Relaxed structures: amorphous SiO2/HfO2 with an oxide layer of 50% Bi and 50% Ti

Each slab has the added oxide between SiO2 below and HfO2 above. Learned potentials melted, quenched and relaxed it. DFT then relaxed only its middle, for up to 12 steps.

A slab (Bi4Hf24O110Si24Ti4), relaxed in r2SCAN:
166
Lattice="10.5 0 0 0 10.5 0 0 0 29" pbc="T T F"
O 8.543 4.627 5.146
O 1.223 1.496 5.177
O 0.797 4.043 5.17
O 10.306 6.548 5.168
O 5.775 4.204 5.407
O 3.434 2.932 5.461
O 0.224 9.252 5.506
Si 10.056 5 5.65
Si 1.808 2.898 5.786
Si 1.114 0.074 5.958
Si 7.151 4.893 5.97
O 6.842 6.506 6.002
O 2.092 7.518 5.998
O 2.669 10.062 6.012
Si 0.482 7.724 6.05
O 4.549 8.046 6.308
Si 4.738 3.371 6.364
Si 3.081 8.616 6.646
Si 5.918 7.465 6.939
O 5.706 2.26 7.134
O 0.391 0.531 7.327
O 10.038 4.964 7.282
O 1.788 3.089 7.424
O 7.397 4.171 7.417
O 6.677 8.809 7.421
O 8.363 1.619 7.512
O 4.088 4.281 7.56
O 0.072 7.45 7.626
Si 7.131 2.637 7.901
Si 9.507 0.617 8.134
O 5.611 6.534 8.231
O 2.691 8.867 8.211
O 8.942 9.605 8.239
Si 2.647 4.184 8.296
O 1.87 5.605 8.286
Si 0.286 5.98 8.306
Si 7.537 9.067 8.767
O 6.577 2.179 9.38
O 4.45 0.198 9.471
O 7.664 7.617 9.481
O 9.806 1.141 9.624
O 9.931 5.902 9.642
Si 3.125 9.675 9.596
Si 6.331 6.716 9.732
O 6.941 10.118 9.774
O 2.668 3.802 9.877
Si 5.891 0.8 9.971
O 1.95 0.083 10.226
O 6.673 5.354 10.526
O 9.762 3.475 10.687
O 3.243 8.559 10.743
O 5.516 7.572 10.835
Si 9.885 1.897 11.032
Si 9.989 5.038 10.996
O 3.516 5.96 11.036
Si 2.441 4.788 11.17
O 0.977 5.38 11.495
Si 4.053 7.42 11.53
O 6.024 1.063 11.573
Si 1.844 0.462 11.825
O 0.773 1.679 11.793
O 7.239 3.352 11.861
O 8.707 1.279 11.999
Si 7.303 4.944 11.989
O 8.833 5.535 12.002
O 3.262 0.941 12.418
Si 7.249 1.841 12.388
O 2.642 3.873 12.466
Bi 4.39 2.633 12.844
O 1.235 9.776 12.762
O 4.024 7.558 13.108
O 6.635 5.333 13.392
O 6.663 1.832 13.875
O 10.43 3.471 13.927
Bi 8.229 8.397 13.883
Ti 1.651 3.98 14.247
Si 0.983 9.702 14.392
O 1.849 5.706 14.55
O 3.335 2.954 14.595
O 9.942 9.25 14.68
O 7.015 9.727 14.946
O 1.416 0.63 15.053
Bi 3.333 7.087 15.09
O 1.944 8.634 15.15
Ti 6.983 5.316 15.296
O 7.683 6.989 15.303
O 8.679 1.472 15.452
Ti 6.834 0.853 15.589
Ti 9.754 2.852 15.572
O 4.923 0.964 15.758
O 8.427 4.184 15.843
O 5.346 4.829 15.851
Hf 3.01 1.511 15.969
O 1.319 3.281 15.988
O 7.103 0.334 17.504
O 3.37 2.801 17.535
O 10.003 2.77 17.546
O 2.861 0.26 17.62
O 3.028 8.04 17.613
O 6.716 2.938 17.653
O 3.157 5.316 17.694
O 6.875 5.48 17.71
O 10.245 8.077 17.703
O 6.932 8.206 17.741
Bi 5.021 9.284 17.726
O 10.27 0.077 17.786
O 10.276 5.267 17.796
Hf 1.474 4.103 17.937
Hf 5.042 4.178 17.879
Hf 8.444 4.111 18.072
Hf 1.411 9.249 18.105
Hf 8.599 9.289 18.113
Hf 6.728 1.541 19.188
Hf 10.196 1.46 19.219
Hf 3.211 6.707 19.214
Hf 6.784 6.799 19.247
Hf 3.26 1.492 19.253
O 1.467 2.601 19.29
Hf 10.26 6.693 19.258
O 4.963 7.831 19.346
O 4.968 2.644 19.427
O 4.997 0.117 19.524
O 8.465 2.629 19.516
O 5.019 5.339 19.597
O 1.475 7.859 19.582
O 8.562 7.881 19.593
O 1.494 0.068 19.728
O 8.47 0.082 19.694
O 1.512 5.321 19.689
O 8.498 5.356 19.71
O 3.242 1.223 21.347
O 6.747 1.223 21.347
O 10.236 1.226 21.352
O 3.251 6.478 21.352
O 6.746 6.476 21.356
O 10.245 6.478 21.361
O 3.246 3.949 21.538
O 6.745 3.948 21.547
O 3.242 9.197 21.546
O 6.745 9.195 21.548
O 10.243 3.952 21.55
O 10.241 9.198 21.553
Hf 1.496 5.068 21.837
Hf 4.996 5.067 21.835
Hf 8.493 5.068 21.843
Hf 1.492 10.315 21.835
Hf 4.994 10.311 21.83
Hf 8.492 10.315 21.836
Hf 3.244 2.48 22.929
Hf 6.742 2.475 22.933
Hf 10.242 2.48 22.937
Hf 3.244 7.729 22.939
Hf 6.743 7.728 22.943
Hf 10.243 7.731 22.946
O 1.491 1.188 23.303
O 4.994 1.184 23.299
O 8.489 1.185 23.31
O 1.502 6.436 23.311
O 4.995 6.434 23.312
O 8.492 6.435 23.318
O 1.497 3.628 23.359
O 4.991 3.626 23.359
O 8.491 3.627 23.367
O 1.493 8.879 23.367
O 4.993 8.877 23.363
O 8.491 8.879 23.371

A slab (Bi4Hf24O110Si24Ti4), relaxed in r2SCAN:
166
Lattice="10.5 0 0 0 10.5 0 0 0 29" pbc="T T F"
O 4.267 8.167 5.017
O 4.216 2.88 5.146
O 5.078 5.465 5.071
O 3.462 0.288 5.26
O 1.594 2.156 5.54
O 9.48 2.924 5.457
O 6.843 3.628 5.51
Si 5.203 6.975 5.696
O 1.657 8.867 5.656
Si 3.172 1.799 5.817
Si 5.261 3.991 5.771
O 6.788 7.422 5.799
Si 3.259 9.254 5.768
O 10.28 0.239 5.893
O 8.656 5.58 5.98
O 9.494 8.159 6.029
Si 0.085 1.847 6.089
Si 8.335 3.964 6.084
Si 0.212 9.227 6.38
Si 8.275 7.118 6.461
O 4.516 6.729 7.136
O 3.715 9.208 7.338
O 3.427 1.845 7.428
O 4.916 3.97 7.383
O 0.013 2.103 7.69
O 8.313 3.641 7.665
O 0.502 9.185 7.998
O 8.092 7.309 8.081
Si 3.869 7.798 8.136
Si 4.4 2.756 8.356
Si 9.313 2.744 8.558
O 2.362 7.375 8.564
O 5.733 1.923 8.751
Si 1.124 8.261 9.159
O 8.358 1.71 9.389
O 10.079 3.877 9.43
O 4.845 7.85 9.388
Si 8.763 7.261 9.596
O 10.4 7.282 9.563
O 3.525 3.04 9.69
Si 6.858 2.135 9.927
O 7.022 3.695 10.348
O 1.685 9.243 10.342
O 8.332 5.907 10.365
O 8.314 8.501 10.55
Si 0.17 3.918 10.915
Si 4.543 7.532 10.934
Si 2.738 2.543 11.008
O 1.116 2.596 11.013
O 3.464 6.319 11.092
O 6.361 1.38 11.255
Si 7.942 4.639 11.279
O 1.1 5.183 11.278
O 2.981 0.938 11.397
O 4.053 8.965 11.504
Si 2.651 9.779 11.545
O 5.909 7.039 11.564
O 9.329 3.931 11.849
Si 2.538 5.373 12.031
O 3.12 3.78 12.09
Si 8.171 8.769 12.161
O 6.841 9.665 12.442
O 7.113 4.994 12.627
Si 6.634 0.747 12.732
O 9.434 9.483 12.844
Si 6.615 6.524 12.927
O 7.984 7.39 12.996
O 2.083 9.35 12.996
O 8.015 1.324 13.377
O 2.336 6.173 13.419
O 0.452 1.084 13.598
O 5.4 1.033 13.756
Bi 2.392 1.834 14.031
Ti 9.442 0.372 14.081
O 5.624 6.65 14.144
Ti 2.207 7.895 14.201
O 1.109 3.443 14.832
O 9.956 6.075 14.945
Bi 9.568 3.989 15.01
O 3.536 8.211 15.378
O 3.059 0.344 15.453
Ti 5.021 0.499 15.542
O 1.003 8.316 15.45
O 9.488 1.492 15.787
O 3.559 3.15 15.784
O 5.876 9.499 15.769
O 9.151 9.546 15.781
Ti 9.36 7.449 15.925
O 7.612 7.074 15.963
Hf 5.673 7.513 15.981
Bi 5.535 3.749 16.299
O 4.624 5.821 16.5
O 5.798 1.622 16.651
Si 9.58 0.254 16.806
Hf 1.869 3.605 16.787
Hf 2.4 9.328 16.816
O 10.338 4.196 16.993
O 0.639 10.455 17.315
O 9.793 6.926 17.643
O 3.54 0.014 17.991
O 2.424 4.951 18.093
O 5.31 7.701 18.113
O 2.691 7.751 18.079
O 1.764 2.333 18.228
O 8.892 0.606 18.267
O 5.05 4.053 18.37
O 7.827 4.311 18.411
Hf 4.256 6.012 18.46
O 7.809 8.25 18.488
Hf 9.639 5.059 18.712
Bi 0.488 0.954 19.401
Hf 9.456 7.928 19.536
O 0.567 9.179 19.63
Hf 4.209 0.605 19.702
O 5.823 1.956 19.68
O 0.174 3.706 19.749
Hf 6.572 3.951 19.839
O 0.478 6.469 19.784
Hf 6.476 7.868 19.79
Hf 7.441 0.724 19.871
Hf 2.071 4.051 19.922
O 5.752 5.908 19.942
Hf 2.005 7.801 19.943
O 5.839 9.872 19.892
O 3.082 5.959 20.346
O 8.442 6.279 20.278
O 3.156 2.413 20.408
O 8.203 2.49 20.433
O 3.184 9.488 20.457
O 8.456 9.514 20.501
O 1.84 0.76 22.042
O 7.09 0.757 22.042
O 1.84 4.258 22.043
O 7.088 4.26 22.044
O 1.84 7.76 22.041
O 7.09 7.755 22.041
O 4.368 0.76 22.243
O 9.62 0.756 22.241
O 4.368 4.262 22.242
O 9.618 4.254 22.243
O 4.369 7.76 22.24
O 9.619 7.757 22.239
Hf 3.257 2.51 22.526
Hf 8.507 2.505 22.527
Hf 3.257 6.011 22.527
Hf 8.508 6.006 22.526
Hf 3.257 9.509 22.526
Hf 8.508 9.508 22.526
Hf 0.596 0.755 23.629
Hf 5.843 0.758 23.629
Hf 0.594 4.254 23.629
Hf 5.842 4.259 23.63
Hf 0.593 7.755 23.628
Hf 5.845 7.758 23.628
O 1.891 2.507 24
O 7.138 2.507 23.998
O 1.891 6.009 24
O 7.142 6.01 24.001
O 1.891 9.507 24
O 7.14 9.51 23.998
O 4.697 2.511 24.055
O 9.95 2.505 24.054
O 4.7 6.012 24.053
O 9.951 6.006 24.051
O 4.699 9.508 24.053
O 9.95 9.506 24.053

A slab (Bi4Hf24O110Si24Ti4), relaxed in r2SCAN:
166
Lattice="10.5 0 0 0 10.5 0 0 0 29" pbc="T T F"
O 6.141 0.869 5.027
O 4.824 8.987 5.148
O 5.346 5.989 5.205
O 8.602 1.873 5.314
O 6.362 3.542 5.254
O 3.577 0.885 5.647
Si 7.016 2.098 5.654
Si 4.957 0.007 5.755
O 0.947 1.643 5.788
O 10.083 3.88 5.777
O 9.335 6.486 5.838
Si 5.143 7.518 5.815
O 1.465 5.712 5.881
Si 9.977 2.309 6.123
Si 5.979 4.816 6.183
Si 10.425 5.354 6.333
O 6.708 7.78 6.295
O 1.809 9.721 6.44
Si 2.174 0.802 6.468
Si 7.979 6.825 6.713
O 3.753 7.246 6.678
O 7.331 5.355 6.902
Si 2.366 6.455 7.032
O 6.782 2.084 7.267
O 5.356 10.391 7.353
O 5.014 4.557 7.464
O 1.222 7.476 7.577
O 9.706 1.882 7.669
Si 1.21 9.049 7.787
O 10.347 5.186 7.949
O 8.545 7.534 8.033
Si 6.513 0.741 8.124
O 2.41 1.189 8.064
O 10.334 9.829 8.062
O 7.905 10.429 8.142
O 2.702 5.34 8.159
Si 9.359 0.531 8.503
Si 4.13 4.897 8.78
O 1.924 9.469 9.201
Si 2.24 0.547 9.549
O 4.265 3.446 9.53
O 6.123 1.028 9.644
Si 0.217 5.238 9.557
Si 8.674 7.521 9.684
O 0.055 3.71 10.032
O 4.215 6.01 9.971
O 9.452 0.69 10.083
O 9.447 6.134 10.094
O 3.646 0.394 10.214
O 9.635 8.651 10.336
O 1.562 5.74 10.417
O 7.253 7.708 10.502
O 1.345 1.501 10.557
Si 5.085 0.571 10.808
Si 4.813 3.37 11.095
Si 3.058 5.655 11.108
Si 0.36 2.641 11.243
O 6.263 4.043 11.187
Si 9.368 10.012 11.199
O 5.439 9.611 11.386
Si 6.769 8.75 11.709
O 4.948 1.883 11.752
O 3.579 4.223 11.759
Bi 8.249 4.157 11.842
O 7.881 9.93 11.797
O 9.383 2.338 11.865
O 3.253 6.578 12.41
O 10.377 10.201 12.443
O 1.021 3.496 12.491
O 6.553 8.024 13.133
O 8.014 3.767 13.835
Si 3.843 5.913 13.797
O 1.172 8.463 13.922
O 9.041 8.459 13.936
Si 10.372 9.401 13.878
O 5.344 5.392 13.95
Ti 1.106 4.107 14.223
O 2.784 4.784 14.36
O 3.603 7.178 14.795
Ti 7.455 8.021 14.758
O 5.814 2.592 14.983
O 0.231 5.617 14.974
Hf 6.669 4.472 15.119
O 10.364 10.373 15.205
O 0.582 2.848 15.342
O 7.789 6.342 15.312
Hf 1.472 7.214 15.4
Bi 9.076 2.144 15.543
O 5.769 8.151 16.033
O 7.978 9.356 16.145
O 4.652 0.316 16.264
O 8.5 4.092 16.398
O 10.401 7.756 16.544
O 2.682 8.772 16.548
Ti 5.189 2.11 16.565
Ti 4.09 7.567 16.608
Hf 9.402 5.871 16.762
O 2.563 6.153 16.799
O 5.732 4.14 16.946
Hf 9.84 9.744 17.115
Hf 6.304 9.851 17.172
O 9.082 1.088 17.519
O 6.592 1.411 17.484
Hf 3.063 10.377 17.748
O 3.682 1.873 17.925
O 1.054 0.15 17.96
O 0.307 5.271 18.118
O 8.051 6.727 18.05
O 4.413 6.703 18.253
O 4.715 9.228 18.303
Hf 2.683 5.391 18.663
Bi 6.474 4.921 18.797
O 7.343 9.735 18.925
O 8.078 3.393 19.128
O 9.853 9.014 19.145
Hf 7.776 1.443 19.288
O 4.383 4.337 19.271
O 2.571 9.293 19.537
O 1.972 3.764 19.578
Hf 8.094 7.878 19.716
Hf 3.841 2.519 19.845
Hf 4.168 7.975 19.849
Bi 10.28 4.24 19.926
Hf 0.76 10.241 19.968
O 5.823 1.659 20.175
O 2.649 6.638 20.211
O 9.572 1.084 20.278
O 2.35 1.215 20.34
O 6.085 7.194 20.25
O 9.358 6.471 20.372
O 4.195 2.787 21.949
O 7.703 2.784 21.948
O 0.7 8.034 21.946
O 4.195 8.036 21.946
O 7.703 8.034 21.943
O 0.702 2.784 21.951
O 0.705 0.258 22.14
O 4.203 0.261 22.14
O 7.704 0.259 22.141
O 0.706 5.506 22.142
O 4.203 5.51 22.141
O 7.705 5.508 22.135
Hf 2.453 1.379 22.433
Hf 5.955 1.376 22.432
Hf 9.455 1.376 22.433
Hf 2.453 6.627 22.432
Hf 5.955 6.626 22.427
Hf 9.456 6.625 22.428
Hf 0.705 4.041 23.535
Hf 4.203 4.044 23.532
Hf 7.705 4.042 23.528
Hf 0.704 9.289 23.53
Hf 4.203 9.293 23.53
Hf 7.704 9.289 23.529
O 9.454 2.749 23.904
O 2.453 2.751 23.905
O 5.953 2.752 23.9
O 2.451 8.001 23.901
O 5.954 8 23.895
O 9.453 7.997 23.898
O 2.456 5.193 23.962
O 5.957 5.192 23.956
O 9.453 5.191 23.957
O 2.455 10.442 23.959
O 5.954 10.44 23.958
O 9.455 10.439 23.96

A slab (Bi4Hf24O110Si24Ti4), relaxed in r2SCAN:
166
Lattice="10.5 0 0 0 10.5 0 0 0 29" pbc="T T F"
O 1.266 4.502 5.077
O 0.423 7.21 5.186
O 9.204 5.132 5.254
O 2.024 1.841 5.403
O 6.231 4.824 5.442
O 7.524 7.031 5.511
O 1.295 9.807 5.47
Si 0.225 5.643 5.642
O 9.134 9.117 5.625
O 6.347 9.361 5.592
O 3.734 3.728 5.786
Si 7.704 5.474 5.848
Si 2.143 3.384 5.906
Si 0.193 8.676 5.91
O 3.873 10.435 5.994
Si 2.305 0.413 6.136
Si 7.675 8.526 6.072
Si 4.957 4.532 6.471
Si 5.14 9.681 6.667
O 4.251 5.845 7.109
O 0.579 5.734 7.235
O 1.551 3.405 7.448
O 7.866 5.01 7.397
O 4.654 8.32 7.406
O 0.396 8.59 7.502
O 2.048 0.667 7.72
O 5.615 3.677 7.687
O 7.579 8.41 7.698
O 5.914 10.472 7.869
O 7.849 2.363 8.136
Si 7.139 3.821 8.216
Si 4.088 7.032 8.196
Si 1.022 4.642 8.36
O 2.556 7.418 8.547
Si 7.001 9.549 8.692
Si 1.189 8.236 8.85
O 10.059 4.434 9.135
O 8.278 10.497 9.098
Si 2.106 0.581 9.32
Si 8.074 1.523 9.549
O 4.86 6.353 9.467
O 2.045 4.735 9.635
O 6.921 4.522 9.687
O 1.752 9.54 9.655
O 3.536 1.211 9.774
O 0.255 7.418 9.806
O 0.988 1.441 10.086
O 6.457 8.93 10.075
O 4.645 3.692 10.316
Si 5.456 5.082 10.28
O 6.732 1.698 10.44
O 8.287 6.905 10.524
O 9.156 2.024 10.643
Si 3.979 2.311 10.889
Bi 8.957 4.776 10.931
Si 9.712 7.506 11.004
Si 1.9 4.277 11.217
Si 0.144 1.955 11.358
O 2.688 2.915 11.612
O 0.397 3.601 11.553
Ti 7.475 8.825 11.608
O 9.31 8.973 11.571
O 5.781 5.645 11.743
Si 6.431 1.38 12.02
O 4.813 1.515 12.019
O 10.231 6.367 12.02
O 2.184 5.463 12.198
O 6.927 10.37 12.361
O 0.221 1.233 12.771
O 7.136 7.621 13
Si 5.831 6.572 13.06
O 6.99 2.362 13.161
O 4.556 7.432 13.42
Hf 0.869 5.846 13.729
O 6.425 5.684 14.252
O 1.961 7.295 14.268
O 9.352 5.891 14.377
O 1.264 4.138 14.525
Ti 0.868 0.856 14.572
O 2.563 1.369 14.696
Ti 8.092 6.931 14.858
O 4.651 3.525 14.988
O 0.721 9.589 15.015
Bi 6.075 1.93 15.071
Bi 3.576 7.964 15.225
O 8.844 8.532 15.381
Bi 2.583 3.236 15.813
Hf 5.85 4.897 16.047
O 0.309 1.602 16.131
O 7.113 3.352 16.073
Si 10.332 8.691 16.087
O 4.099 6.167 16.263
O 7.318 6.34 16.442
O 0.334 7.164 16.351
O 10.48 9.521 17.492
O 4.868 2.561 17.942
Hf 0.507 0.968 18.078
O 2.025 5.112 18.146
O 5.651 5.095 18.11
O 2.262 7.656 18.065
O 2.194 2.322 18.197
O 9.143 5.159 18.198
O 9.014 7.641 18.195
O 5.589 7.667 18.158
O 2.4 10.465 18.154
O 5.938 0.238 18.328
O 8.754 0.545 18.292
Hf 0.361 6.525 18.262
Hf 3.849 6.469 18.433
Hf 7.381 6.522 18.526
Ti 3.757 1.334 18.756
Si 7.316 0.935 18.909
O 0.053 2.62 19.302
O 7.291 2.521 19.353
Hf 9.23 9.122 19.535
Hf 5.464 3.705 19.589
Hf 1.959 3.779 19.627
Hf 2.161 9.028 19.601
Hf 9.074 3.888 19.667
Hf 5.611 9.046 19.663
O 0.404 7.873 19.812
O 7.368 8 19.948
O 3.852 5.088 20.017
O 3.882 7.885 19.958
O 0.401 10.42 20.019
O 0.328 5.065 20.139
O 7.281 5.07 20.096
O 3.939 10.414 20.117
O 3.77 2.549 20.157
O 7.395 10.46 20.226
O 2.106 3.978 21.772
O 5.609 3.97 21.775
O 9.105 3.974 21.772
O 2.1 9.225 21.772
O 5.607 9.221 21.777
O 9.097 9.224 21.775
O 2.106 1.249 21.973
O 5.606 1.246 21.98
O 9.104 1.249 21.976
O 2.104 6.501 21.957
O 5.603 6.495 21.965
O 9.101 6.498 21.962
Hf 0.352 5.384 22.25
Hf 0.353 0.134 22.261
Hf 3.854 0.134 22.267
Hf 7.355 0.132 22.268
Hf 3.851 5.382 22.255
Hf 7.353 5.379 22.255
Hf 2.106 2.72 23.358
Hf 5.607 2.717 23.362
Hf 9.107 2.72 23.36
Hf 2.102 7.965 23.351
Hf 5.604 7.962 23.355
Hf 9.102 7.963 23.354
O 0.355 4.009 23.723
O 3.853 4.008 23.727
O 7.358 4.007 23.73
O 0.349 9.254 23.726
O 3.848 9.253 23.73
O 7.351 9.251 23.735
O 0.357 1.568 23.789
O 3.855 1.568 23.794
O 7.357 1.566 23.796
O 0.353 6.813 23.777
O 3.85 6.813 23.781
O 7.352 6.811 23.782

A slab (Bi4Hf24O110Si24Ti4), relaxed in r2SCAN:
166
Lattice="10.5 0 0 0 10.5 0 0 0 29" pbc="T T F"
O 4.432 2.27 5.04
O 1.666 3.479 5.157
O 6.175 0.134 5.325
O 9.395 3.806 5.384
O 7.003 2.709 5.458
O 8.606 9.774 5.709
Si 5.783 1.675 5.767
Si 3.135 2.977 5.773
O 7.207 5.324 6
O 6.801 7.912 5.982
O 0.163 8.031 6.032
Si 0.353 3.848 6.108
Si 7.929 3.869 6.111
Si 7.053 9.508 6.152
O 0.58 0.2 6.266
O 3.737 4.37 6.338
Si 10.016 9.482 6.449
O 2.503 6.864 6.485
O 0.433 5.36 6.725
O 2.725 1.775 6.779
Si 6.63 6.561 6.887
Si 0.928 6.899 6.938
Si 3.577 5.791 7.084
O 5.041 6.431 7.176
Si 1.262 1.297 7.268
O 0.365 2.667 7.255
O 5.627 1.62 7.402
O 8.175 3.65 7.697
O 6.676 9.743 7.725
O 9.646 9.429 8.017
O 7.392 6.573 8.332
Si 6.426 0.661 8.459
O 2.892 5.455 8.515
O 0.65 7.372 8.493
O 1.536 0.612 8.697
O 7.923 1.244 8.722
Si 8.125 2.81 9.092
Si 10.239 8.522 9.229
O 5.525 0.423 9.711
O 6.777 3.376 9.858
Si 7.733 6.885 9.872
O 8.978 7.887 10.008
Si 2.828 5.312 10.137
Si 1.713 0.069 10.186
O 9.307 2.809 10.242
O 3.021 3.7 10.336
O 0.588 9.403 10.317
O 3.188 9.933 10.463
O 8.102 5.484 10.603
O 3.987 6.35 10.578
O 6.406 7.416 10.643
Si 4.568 0.147 10.945
O 1.634 1.427 11.096
Si 7.065 4.338 11.133
O 1.605 5.763 11.121
Si 2.832 2.506 11.41
O 4.192 1.622 11.542
Si 5.285 6.581 11.467
O 5.809 5.069 11.795
Si 9.344 3.072 11.882
O 5.442 9.888 12.044
O 10.263 4.35 12.121
O 7.794 3.446 12.265
Si 0.637 5.671 12.445
O 10.36 7.097 12.68
O 2.6 3.179 12.829
O 9.689 1.838 12.873
O 5.028 7.285 12.873
O 2.555 8.216 13.355
Bi 6.041 0.491 13.718
O 1.194 5.385 13.985
Si 3.999 7.851 13.977
O 0.521 10.446 14.1
Si 10.395 1.412 14.297
Bi 0.721 8.302 14.279
O 4.626 9.297 14.52
O 7.502 9.729 14.524
Ti 2.994 2.88 14.57
O 4.667 3.637 14.63
O 0.934 2.605 14.748
O 9.143 4.313 14.831
Bi 8.171 6.3 15.1
O 3.902 6.716 15.129
O 3.343 1.238 15.358
Ti 0.275 4.525 15.413
O 9.347 1.44 15.615
O 2.571 4.135 16.03
Hf 4.531 5.032 16.006
O 6.048 0.797 16.228
O 10.002 6.217 16.25
O 6.368 5.926 16.267
Ti 7.366 9.735 16.336
Hf 4.181 10.106 16.329
O 8.366 8.143 16.652
O 2.82 8.809 16.945
O 5.851 8.815 16.887
O 0.204 3.498 17.157
Ti 9.525 2.058 17.328
Bi 2.347 2.47 17.573
O 4.777 3.424 17.656
O 7.995 0.367 17.84
O 4.27 5.974 17.946
O 0.466 1.02 17.983
O 7.918 2.925 17.965
O 4.285 0.69 18.101
Hf 6.136 1.899 18.139
Hf 6.221 7.099 18.142
O 7.968 5.781 18.188
Hf 9.49 7.169 18.192
O 0.983 6.463 18.294
Hf 2.804 7.432 18.464
O 9.977 8.981 19.029
O 4.695 8.248 19.099
O 7.577 8.154 19.174
O 2.503 3.753 19.282
Hf 7.963 4.4 19.621
Hf 4.466 4.604 19.566
Hf 8.096 9.979 19.65
Hf 0.819 10.378 19.627
O 9.802 3.64 19.709
Hf 0.828 4.918 19.692
O 2.324 8.953 19.657
Hf 4.146 10.046 19.738
O 6.12 3.323 19.785
O 6.181 0.527 19.898
O 6.027 5.94 19.97
O 2.586 0.904 20.144
O 9.64 6.18 20.111
O 9.575 0.771 20.218
O 2.749 6.095 20.16
O 0.874 4.891 21.766
O 4.373 4.894 21.764
O 7.882 4.893 21.766
O 0.875 10.142 21.765
O 4.376 10.146 21.765
O 7.882 10.141 21.766
O 0.874 2.17 21.961
O 4.371 2.173 21.958
O 7.872 2.17 21.963
O 0.871 7.42 21.965
O 4.37 7.421 21.961
O 7.868 7.419 21.964
Hf 2.622 1.058 22.248
Hf 6.121 1.06 22.25
Hf 9.623 1.057 22.249
Hf 2.62 6.309 22.25
Hf 6.119 6.308 22.252
Hf 9.62 6.307 22.252
Hf 4.372 3.644 23.349
Hf 7.875 3.643 23.35
Hf 0.874 3.643 23.35
Hf 0.872 8.894 23.351
Hf 4.371 8.895 23.35
Hf 7.872 8.893 23.351
O 2.622 4.939 23.723
O 6.123 4.938 23.721
O 9.624 4.938 23.725
O 2.621 10.189 23.721
O 6.123 10.188 23.72
O 9.623 10.187 23.723
O 2.624 2.498 23.775
O 6.12 2.498 23.774
O 9.623 2.497 23.773
O 2.622 7.749 23.776
O 6.117 7.747 23.778
O 9.619 7.747 23.775
